Relaxed crystal structures

Ni2SiP3 (P21), relaxed in r2SCAN:
{"group": "P2_1", "cell": {"a": 5.535, "b": 5.537, "c": 5.361, "beta": 91.17}, "sites": [["Ni", "2a", 0.0063, 0, 0.7494], ["Ni", "2a", 0.4997, 0.493, 0.7395], ["Si", "2a", 0.3736, 0.3743, 0.1483], ["P", "2a", 0.1165, 0.6135, 0.6386], ["P", "2a", 0.6245, 0.6238, 0.3544], ["P", "2a", 0.8819, 0.3823, 0.8624]]}

CoNiP4 (P21/c), relaxed in r2SCAN:
{"group": "P2_1/c", "cell": {"a": 5.413, "b": 5.436, "c": 5.437, "beta": 91.51}, "sites": [["Ni", "2a", 0, 0, 0], ["Co", "2d", 0.5, 0, 0.5], ["P", "4e", 0.3936, 0.3812, 0.3771], ["P", "4e", 0.1202, 0.6155, 0.8911]]}

Ti2NiBeP2 (Pmn21), relaxed in r2SCAN:
{"group": "Pmn2_1", "cell": {"a": 3.47, "b": 5.942, "c": 7.031}, "sites": [["Ti", "2a", 0, 0.7734, 0.676], ["Ti", "2a", 0, 0.2815, 0.8405], ["Ni", "2a", 0, 0.8829, 0.0659], ["Be", "2a", 0, 0.3912, 0.4401], ["P", "2a", 0, 0.5207, 0.1355], ["P", "2a", 0, 0.0198, 0.3775]]}

NiSiP4 (P21/c), relaxed in r2SCAN:
{"group": "P2_1/c", "cell": {"a": 5.584, "b": 5.577, "c": 5.597, "beta": 90.25}, "sites": [["Ni", "2a", 0, 0, 0], ["Si", "2d", 0.5, 0, 0.5], ["P", "4e", 0.3775, 0.396, 0.3935], ["P", "4e", 0.1009, 0.6193, 0.8818]]}

FeNiP4 (P21), relaxed in r2SCAN:
{"group": "P2_1", "cell": {"a": 5.549, "b": 5.55, "c": 5.628, "beta": 114.06}, "sites": [["Fe", "2a", 0.2709, 0, 0.0359], ["Ni", "2a", 0.7286, -0.0027, 0.4641], ["P", "2a", 0.3531, 0.3656, 0.9472], ["P", "2a", 0.674, 0.6207, 0.5821], ["P", "2a", 0.1561, 0.6276, 0.1089], ["P", "2a", 0.8423, 0.3758, 0.3778]]}

NiSiP4 (P2/m), relaxed in r2SCAN:
{"group": "P2/m", "cell": {"a": 4.512, "b": 3.551, "c": 5.623, "beta": 90.22}, "sites": [["Ni", "1a", 0, 0, 0], ["Si", "1h", 0.5, 0.5, 0.5], ["P", "2m", 0.1789, 0, 0.3741], ["P", "2n", 0.7023, 0.5, 0.106]]}
